Relaxed surfaces of NdAg8Zn4 (I4/mmm)

Miller indices refer to the conventional cell with roughly a = 9.5 Å, c = 5.3 Å. A slab's termination, or an adsorbate's site, needn't be the most stable one. Unless it was free, the lattice is the bulk crystal's, which may come from another functional.

A (110) slab (16 Ag, 2 Nd and 8 Zn atoms), relaxed in r2SCAN:
26
Lattice="5.179 0 0 2.5895 6.6251 0 0 0 28.7702" pbc="T T F"
Zn 4.437 0 8.203
Ag 5.128 2.442 8.891
Ag 2.539 4.183 8.891
Ag 2.523 1.393 9.556
Ag 5.112 5.232 9.556
Nd 5.152 0 11.072
Zn 3.83 3.334 11.125
Zn 6.419 3.291 11.125
Ag 2.555 1.433 12.511
Ag 5.145 5.192 12.511
Ag 5.137 2.311 13.395
Ag 2.547 4.314 13.395
Zn 1.262 0 14.388
Zn 3.852 0 14.382
Ag 2.547 2.311 15.375
Ag 5.137 4.314 15.375
Ag 5.145 1.433 16.259
Ag 2.555 5.192 16.259
Zn 3.83 3.291 17.645
Zn 6.419 3.334 17.645
Nd 2.562 0 17.699
Ag 5.112 1.393 19.214
Ag 2.523 5.232 19.214
Ag 2.539 2.442 19.879
Ag 5.128 4.183 19.879
Zn 1.847 0 20.567

A (110) slab (16 Ag, 2 Nd and 8 Zn atoms), relaxed in r2SCAN with the first 10 atoms held:
26
Lattice="5.179 0 0 2.5895 6.6251 0 0 0 27.7744" pbc="T T F"
Ag 5.179 1.442 12.514
Ag 2.589 5.183 12.514
Ag 2.589 2.317 13.389
Ag 5.179 4.308 13.389
Zn 1.295 0 14.385
Zn 3.884 0 14.385
Ag 5.179 2.317 15.381
Ag 2.589 4.308 15.381
Ag 2.589 1.442 16.256
Ag 5.179 5.183 16.256
Zn 1.355 0 7.986
Zn 3.824 0 7.986
Ag 2.589 2.361 8.79
Ag 5.179 4.264 8.79
Ag 5.179 1.507 9.615
Ag 2.589 5.118 9.615
Nd 2.589 0 11.06
Zn 1.295 3.313 11.113
Zn 3.884 3.313 11.113
Nd 0 0 17.743
Zn 1.295 3.313 17.665
Zn 3.884 3.313 17.665
Ag 2.589 1.374 19.191
Ag 5.179 5.251 19.191
Ag 5.179 2.461 19.868
Ag 2.589 4.164 19.868

A (100) slab (24 Ag, 3 Nd and 12 Zn atoms), relaxed in r2SCAN with the first 13 atoms held:
39
Lattice="5.179 0 0 0 9.3693 0 0 0 28.1657" pbc="T T F"
Ag 2.589 4.685 12.445
Ag 2.589 0 13.075
Zn 1.295 2.342 13.379
Zn 3.884 2.342 13.379
Zn 1.295 7.027 13.379
Zn 3.884 7.027 13.379
Ag 0 4.685 13.682
Ag 0 0 14.313
Ag 2.589 1.408 15.721
Ag 0 2.646 15.721
Nd 2.589 4.685 15.721
Ag 0 6.723 15.721
Ag 2.589 7.961 15.721
Ag 0 0 7.997
Ag 0 4.685 8.491
Zn 1.275 2.333 8.728
Zn 3.904 2.333 8.728
Zn 1.275 7.036 8.728
Zn 3.904 7.036 8.728
Ag 2.589 0 9.024
Ag 2.589 4.685 9.521
Nd 0 0 11.044
Ag 2.589 2.061 11.058
Ag 0 3.282 11.083
Ag 0 6.087 11.083
Ag 2.589 7.308 11.058
Ag 0 0 17.116
Ag 0 4.685 17.719
Zn 1.304 2.35 18.032
Zn 3.875 2.35 18.032
Zn 1.304 7.019 18.032
Zn 3.875 7.019 18.032
Ag 2.589 0 18.379
Ag 2.589 4.685 19.163
Nd 0 0 20.212
Ag 0 3.262 20.263
Ag 0 6.107 20.263
Ag 2.589 2.071 20.397
Ag 2.589 7.298 20.397

A (101) slab (24 Ag, 3 Nd and 12 Zn atoms), relaxed in r2SCAN with the first 13 atoms held:
39
Lattice="7.1132 0 0 0.9427 7.0504 0 0 0 27.8378" pbc="T T F"
Ag 5.77 5.05 12.293
Ag 2.158 1.888 12.598
Ag 4.828 0.709 13.279
Zn 6.642 2.7 13.279
Ag 1.343 4.691 13.279
Zn 3.557 6.225 13.279
Ag 4.013 3.512 13.96
Ag 0.4 0.35 14.265
Ag 3.07 0.815 15.545
Zn 5.699 1.875 15.545
Ag 1.215 2.935 15.545
Zn 2.614 5.4 15.545
Nd 6.17 5.4 15.545
Ag 7.869 6.887 7.98
Ag 4.026 3.524 8.393
Ag 6.669 2.522 8.697
Ag 3.383 6.276 8.697
Zn 4.602 0.869 8.805
Zn 1.471 4.447 8.805
Ag 5.99 5.242 9.404
Ag 2.166 1.896 9.602
Nd 0.007 0.006 11.033
Zn 3.532 0.015 11.02
Zn 0.482 3.499 11.02
Ag 4.941 2.467 11.066
Ag 3.1 4.571 11.066
Ag 3.826 3.348 16.851
Ag 0.315 0.275 17.131
Zn 4.772 1.031 17.775
Ag 6.543 3.112 17.774
Zn 1.655 4.593 17.775
Ag 3.952 6.073 17.774
Ag 2.097 1.835 18.749
Ag 6.603 5.779 18.945
Ag 6.443 1.334 19.96
Nd 4.305 3.768 19.975
Ag 2.176 6.21 19.96
Zn 3.797 0.279 20.077
Zn 0.779 3.726 20.077

A (310) slab (32 Ag, 4 Nd and 16 Zn atoms), relaxed in r2SCAN with the first 21 atoms held:
52
Lattice="5.179 0 0 2.5895 14.8141 0 0 0 27.3787" pbc="T T F"
Ag 2.589 2.817 11.621
Ag 2.589 11.207 11.628
Ag 5.179 3.991 12.012
Ag 5.179 1.036 12.512
Nd 2.589 5.926 12.657
Zn 3.884 13.333 12.657
Zn 6.474 13.333 12.657
Ag 5.179 10.815 12.802
Ag 5.179 7.86 13.302
Ag 2.589 0.645 13.686
Ag 2.589 9.034 13.693
Zn 1.295 2.963 14.138
Zn 3.884 2.963 14.138
Ag 5.179 5.281 14.591
Ag 2.589 11.706 14.584
Ag 5.179 12.88 14.975
Ag 5.179 9.925 15.474
Nd 0 0 15.62
Zn 1.295 7.407 15.62
Zn 3.884 7.407 15.62
Ag 2.589 4.89 15.765
Ag 2.588 12.46 7.906
Zn 3.915 14.797 8.32
Zn 6.442 14.797 8.32
Ag 2.592 2.308 8.73
Ag 5.18 8.675 8.82
Ag 2.591 9.889 8.971
Ag 2.59 6.983 9.581
Ag 5.18 1.998 9.743
Zn 1.328 4.463 9.715
Zn 3.852 4.465 9.714
Nd 5.178 11.801 9.674
Ag 2.588 13.811 10.402
Ag 5.179 6.543 10.695
Ag 2.588 0.134 10.808
Zn 3.877 8.896 11.195
Zn 6.481 8.896 11.195
Ag 2.589 1.954 16.23
Ag 5.177 3.158 16.69
Ag 2.589 9.481 16.721
Zn 3.875 11.856 17.05
Zn 6.481 11.855 17.05
Ag 5.178 14.203 17.549
Ag 5.179 5.784 17.568
Ag 2.591 6.814 17.955
Ag 2.583 3.932 18.374
Nd 5.179 8.922 18.435
Zn 1.262 1.508 18.507
Zn 3.914 1.51 18.506
Ag 2.589 13.81 18.681
Ag 2.588 10.909 19.219
Ag 5.178 12.043 19.419

A (301) slab (32 Ag, 4 Nd and 16 Zn atoms), relaxed in r2SCAN with the first 21 atoms held:
52
Lattice="9.3693 0 0 4.6846 9.0716 0 0 0 25.2892" pbc="T T F"
Ag 9.369 1.692 10.712
Zn 2.342 0.101 10.843
Zn 7.027 0.101 10.843
Nd 4.685 4.637 10.843
Ag 7.961 4.637 10.843
Ag 10.778 4.637 10.843
Ag 9.369 7.581 10.974
Ag 4.685 1.366 11.252
Zn 2.342 2.318 12.18
Zn 7.027 2.318 12.18
Ag 6.723 6.854 12.18
Ag 12.015 6.854 12.18
Ag 9.369 3.27 13.109
Ag 9.369 6.127 13.386
Nd 0 0 13.518
Ag 3.276 0 13.518
Ag 6.093 0 13.518
Zn 2.342 4.536 13.518
Zn 7.027 4.536 13.518
Ag 4.685 2.945 13.649
Ag 4.685 5.801 13.926
Ag 4.685 3.559 7.944
Ag 4.685 6.425 8.138
Ag 1.367 0.189 8.306
Nd 4.685 0.182 8.347
Ag 8.003 0.189 8.306
Ag 9.369 3.092 8.303
Zn 7.012 4.749 8.279
Zn 11.726 4.749 8.279
Ag 9.369 5.923 8.572
Zn 7.109 7.05 9.35
Zn 11.63 7.05 9.35
Ag 2.61 2.401 9.414
Ag 6.759 2.401 9.414
Ag 4.685 7.878 10.529
Ag 2.047 2.213 14.807
Ag 7.322 2.213 14.807
Zn 7.079 6.778 14.832
Zn 11.66 6.778 14.832
Ag 9.369 7.865 15.925
Ag 3.291 4.475 16.159
Ag 6.079 4.475 16.159
Nd 9.369 4.467 16.155
Zn 6.982 9.032 16.195
Zn 11.757 9.032 16.195
Ag 4.685 1.674 16.253
Ag 4.685 7.36 16.32
Ag 9.369 1.209 16.677
Zn 2.246 2.442 17.406
Zn 7.123 2.442 17.406
Ag 7.29 6.656 17.429
Ag 11.449 6.656 17.429

A (111) slab (48 Ag, 6 Nd and 24 Zn atoms), relaxed in r2SCAN with the first 29 atoms held:
78
Lattice="10.7054 0 0 -2.5054 10.4081 0 0 0 27.1474" pbc="T T F"
Ag 2.847 3.242 11.227
Ag 5.715 6.881 11.227
Nd 8.2 1.974 11.84
Ag 2.847 0.706 12.453
Ag 8.18 7.475 12.453
Ag 1.595 5.343 12.728
Ag 3.379 7.607 12.728
Zn -1.082 5.069 12.86
Zn 4.271 5.069 12.86
Zn -2.335 10.273 12.86
Zn 3.018 10.273 12.86
Ag 5.163 2.531 12.992
Ag 6.947 4.796 12.992
Ag 0.362 2.664 13.267
Ag 5.694 9.433 13.267
Nd 0.342 8.165 13.88
Ag 2.827 3.258 14.494
Ag 5.694 6.897 14.494
Ag 6.947 1.126 14.768
Ag 8.732 3.39 14.768
Zn 4.271 0.852 14.9
Zn 9.624 0.852 14.9
Zn 3.018 6.056 14.9
Zn 8.371 6.056 14.9
Ag 1.595 0.579 15.033
Ag 8.01 8.722 15.033
Ag 0.342 5.215 15.307
Ag 3.209 8.855 15.307
Nd 5.694 3.948 15.92
Nd -2.472 10.382 8.014
Ag -0.122 5.476 8.532
Ag 2.847 9.245 8.532
Ag 4.155 3.273 8.663
Ag 5.99 5.603 8.663
Zn 0.231 8.252 8.71
Zn 1.505 3.121 8.76
Zn 5.518 8.215 8.76
Ag 7.72 0.531 8.869
Ag 9.491 2.778 8.869
Zn 6.867 3.024 8.94
Ag 2.874 0.643 9.129
Ag 8.247 7.464 9.129
Nd 2.837 6.199 9.702
Ag 5.327 1.257 10.425
Ag 8.225 4.934 10.425
Ag 0.554 1.411 10.709
Ag 6.958 9.539 10.709
Zn 0.174 4.053 10.832
Zn 5.493 4.107 10.819
Zn -1.078 9.284 10.781
Zn 4.3 9.29 10.832
Ag -0.175 6.768 11.003
Ag 1.579 8.994 11.003
Ag 0.332 2.669 16.509
Ag 5.682 9.461 16.509
Ag -0.903 7.325 16.747
Ag 0.868 9.571 16.747
Zn 8.381 1.831 16.916
Zn 3.032 1.906 16.882
Zn 7.057 7.014 16.882
Zn 1.746 7.058 16.959
Ag 2.623 4.549 17.139
Ag 4.392 6.793 17.139
Ag 5.677 0.977 17.335
Ag 8.578 4.66 17.335
Nd -2.161 10.137 18.014
Ag 0.313 5.306 18.575
Ag 3.115 8.862 18.575
Zn 7.03 2.896 18.809
Ag 4.407 3.155 18.825
Ag 6.164 5.386 18.825
Zn 1.643 2.677 18.934
Zn 5.982 8.184 18.934
Zn 0.341 8.165 19.004
Ag 7.902 0.329 19.077
Ag 9.729 2.649 19.077
Ag 3.309 0.467 19.206
Ag 8.521 7.082 19.206

A (001) slab (32 Ag, 4 Nd and 16 Zn atoms), relaxed in r2SCAN:
52
Lattice="9.3693 0 0 0 9.3693 0 0 0 25.8779" pbc="T T F"
Zn 2.162 7.238 8.053
Zn 7.207 7.238 8.053
Ag 4.685 2.639 8.989
Ag 2.624 4.682 8.98
Ag 6.745 4.682 8.98
Ag 4.685 6.719 8.957
Nd 0 0.027 9.146
Ag 0 6.141 9.103
Ag 0 3.353 9.238
Ag 3.293 9.343 9.165
Ag 6.076 9.343 9.165
Zn 2.297 2.282 10.122
Zn 7.072 2.282 10.122
Zn 2.413 6.933 10.533
Zn 6.956 6.933 10.533
Nd 4.685 4.685 11.519
Ag 4.685 1.399 11.567
Ag 1.411 4.651 11.641
Ag 7.958 4.651 11.641
Ag 0 1.953 11.672
Ag 0 7.313 11.698
Ag 4.685 7.939 11.694
Ag 2.015 9.347 11.686
Ag 7.354 9.347 11.686
Zn 2.396 2.368 12.786
Zn 6.973 2.368 12.786
Zn 2.289 7.053 13.092
Zn 7.081 7.053 13.092
Ag 4.685 2.628 14.179
Ag 0 3.255 14.183
Ag 2.669 4.662 14.192
Ag 6.7 4.662 14.192
Ag 4.685 6.638 14.205
Ag 3.273 9.336 14.237
Ag 6.096 9.336 14.237
Ag 0 6.084 14.311
Nd 0 0.001 14.359
Zn 2.272 2.248 15.345
Zn 7.098 2.248 15.345
Zn 2.388 6.967 15.755
Zn 6.982 6.967 15.755
Ag 4.685 8.038 16.64
Ag 1.392 4.659 16.713
Nd 4.685 4.711 16.732
Ag 7.978 4.659 16.713
Ag 4.685 1.457 16.775
Ag 0 2.034 16.921
Ag 0 7.323 16.889
Ag 2.06 9.366 16.898
Ag 7.309 9.366 16.898
Zn 2.522 2.553 17.825
Zn 6.847 2.553 17.825

A (321) slab (40 Ag, 5 Nd and 20 Zn atoms), relaxed in r2SCAN with the first 23 atoms held:
65
Lattice="7.1132 0 0 2.3998 13.759 0 0 0 26.6699" pbc="T T F"
Zn 6.642 2.652 11.244
Nd 4.285 9.531 11.244
Zn 7.842 9.531 11.244
Ag 1.215 4.927 11.358
Ag 4.685 12.799 11.394
Ag 6.571 7.183 11.599
Ag 2.158 1.855 11.942
Zn 5.699 4.766 12.405
Zn 6.899 11.645 12.405
Ag 2.127 7.677 12.868
Ag 4.828 2.348 13.212
Ag 2 10.491 13.416
Ag 3.07 4.604 13.452
Nd 0 0 13.566
Zn 3.557 0 13.566
Zn 4.756 6.88 13.566
Ag 7.513 3.268 13.717
Ag 6.443 9.155 13.68
Ag 4.685 11.411 13.921
Ag 7.386 6.082 14.265
Zn 2.614 2.114 14.728
Zn 3.814 8.993 14.728
Ag 7.355 11.904 15.191
Zn 3.621 3.212 8.034
Zn 4.638 10.039 8.144
Ag 8.36 13.017 8.427
Ag 3.868 7.619 8.613
Ag 5.735 2.002 8.784
Ag 3.124 0.62 8.934
Zn 2.52 5.292 8.92
Ag 2.026 9.997 8.861
Zn 3.805 12.246 8.892
Nd 6.153 5.295 9.032
Ag 6.546 8.557 9.041
Ag 1.296 2.943 9.191
Ag 6.431 11.426 9.598
Zn 1.614 7.402 9.973
Zn 0.539 0.579 10.088
Ag 4.004 3.47 10.667
Ag 9.111 11.927 10.947
Ag 4.903 0.402 11.12
Ag 3.862 6.266 11.108
Ag 2.921 6.59 15.513
Ag 4.825 0.967 15.72
Ag 8.297 8.862 15.753
Zn 1.702 4.242 15.891
Nd 5.219 4.248 15.92
Zn 2.862 11.081 15.915
Ag 5.643 7.54 16.01
Ag 4.569 13.367 15.984
Ag 0.379 1.862 16.164
Ag 5.52 10.347 16.713
Zn 8.957 13.224 17.048
Zn 7.922 6.352 17.173
Ag 3.071 2.347 17.523
Ag 8.113 10.87 17.924
Ag 3.051 5.15 18.088
Nd 3.313 8.459 18.056
Ag 6.385 13.232 18.102
Zn 5.611 1.84 18.164
Ag 7.477 3.82 18.242
Zn 6.967 8.519 18.151
Ag 3.782 11.85 18.305
Ag 5.637 6.088 18.475
Ag 1.032 0.84 18.7

A (210) slab (40 Ag, 5 Nd and 20 Zn atoms), relaxed in r2SCAN with the first 27 atoms held:
65
Lattice="5.179 0 0 0 20.9503 0 0 0 27.1889" pbc="T T F"
Ag 0 17.944 11.407
Nd 0 12.57 11.679
Ag 0 7.197 11.95
Ag 2.589 3.355 12.308
Ag 2.589 17.39 12.514
Ag 2.589 14.394 12.59
Zn 1.295 9.428 12.726
Zn 3.884 9.428 12.726
Zn 1.295 19.903 12.726
Zn 3.884 19.903 12.726
Ag 0 1.465 12.938
Ag 0 4.462 12.862
Ag 0 15.501 13.144
Ag 2.589 11.658 13.502
Nd 2.589 6.285 13.774
Ag 2.589 0.912 14.045
Ag 0 18.02 14.403
Ag 0 11.105 14.609
Ag 0 8.109 14.685
Zn 1.295 3.143 14.821
Zn 3.884 3.143 14.821
Zn 1.295 13.618 14.821
Zn 3.884 13.618 14.821
Ag 2.589 16.13 15.033
Ag 2.589 19.127 14.957
Ag 2.589 9.216 15.239
Ag 0 5.373 15.597
Ag 0 19.737 7.898
Ag 2.589 15.862 8.272
Zn 1.321 1.038 8.639
Zn 3.858 1.038 8.639
Ag 0 17.05 8.589
Zn 1.233 11.587 8.746
Zn 3.946 11.587 8.746
Ag 0 14.118 8.796
Ag 2.589 3.286 9.369
Nd 2.589 18.826 9.569
Ag 2.589 13.51 9.856
Ag 0 2.821 10.34
Ag 0 9.585 10.257
Ag 0 20.706 10.568
Zn 1.322 5.259 10.664
Zn 3.857 5.259 10.664
Zn 1.287 15.742 10.662
Zn 3.892 15.742 10.662
Ag 2.589 10.642 10.753
Ag 2.589 7.726 10.869
Ag 2.589 0.826 11.116
Nd 0 0.043 15.872
Ag 0 15.503 16.184
Ag 2.589 11.693 16.513
Ag 2.589 4.82 16.671
Zn 1.333 7.344 16.834
Zn 3.846 7.344 16.834
Zn 1.296 17.792 16.845
Zn 3.883 17.792 16.845
Ag 2.589 1.844 16.869
Ag 0 12.687 17.048
Ag 0 9.779 17.051
Ag 0 3.011 17.201
Ag 2.589 20.146 17.691
Nd 2.589 14.686 17.809
Ag 0 19.318 18.658
Ag 0 16.454 18.862
Ag 2.589 17.662 19.195

A (112) slab (40 Ag, 5 Nd and 20 Zn atoms), relaxed in r2SCAN:
65
Lattice="7.1132 0 0 0 13.2502 0 0 0 27.579" pbc="T T F"
Zn 1.2 3.609 7.933
Ag 5.751 4.23 8.324
Ag 5.649 9.076 8.428
Ag 6.753 1.403 8.462
Ag 6.736 11.808 8.516
Zn 4.5 6.638 8.883
Nd 0.774 6.642 9.046
Zn 4.615 0.002 9.114
Ag 2.344 1.473 9.354
Ag 2.335 11.778 9.39
Ag 3.093 4.422 9.578
Ag 3.067 8.859 9.742
Zn 0.552 9.882 10.048
Zn 0.443 3.192 10.29
Ag 4.858 2.355 10.547
Ag 4.875 10.907 10.582
Ag 5.726 5.176 10.939
Ag 5.738 8.034 10.978
Zn 3.508 6.596 11.345
Nd 0.021 13.238 11.291
Zn 3.473 -0.001 11.384
Ag 1.353 5.157 11.837
Ag 1.338 8.052 11.876
Ag 2.15 2.27 12.216
Ag 2.128 10.927 12.17
Zn 6.634 3.317 12.62
Zn 6.654 9.966 12.558
Ag 3.969 4.278 13.003
Ag 3.978 8.957 13.004
Ag 4.846 1.409 13.255
Ag 4.835 11.82 13.272
Zn 2.614 6.599 13.789
Nd 6.17 6.615 13.789
Zn 2.614 13.226 13.789
Ag 0.381 1.409 14.324
Ag 0.393 11.82 14.307
Ag 1.258 4.278 14.576
Ag 1.25 8.957 14.575
Zn 5.707 3.317 14.959
Zn 5.686 9.966 15.021
Ag 3.078 2.27 15.363
Ag 3.099 10.927 15.409
Ag 3.875 5.157 15.742
Ag 3.89 8.052 15.703
Zn 1.755 -0.001 16.195
Zn 1.72 6.596 16.234
Nd 5.206 13.238 16.288
Ag 6.615 5.176 16.64
Ag 6.603 8.034 16.601
Ag 0.369 2.355 17.032
Ag 0.353 10.907 16.997
Zn 4.785 3.192 17.289
Zn 4.676 9.882 17.531
Ag 2.161 8.859 17.837
Ag 2.135 4.422 18.001
Ag 2.883 1.473 18.225
Ag 2.893 11.778 18.189
Zn 0.613 0.002 18.465
Nd 4.453 6.642 18.533
Zn 0.727 6.638 18.696
Ag 5.588 1.403 19.117
Ag 5.605 11.808 19.063
Ag 6.692 9.076 19.151
Ag 6.59 4.23 19.255
Zn 4.027 3.609 19.646
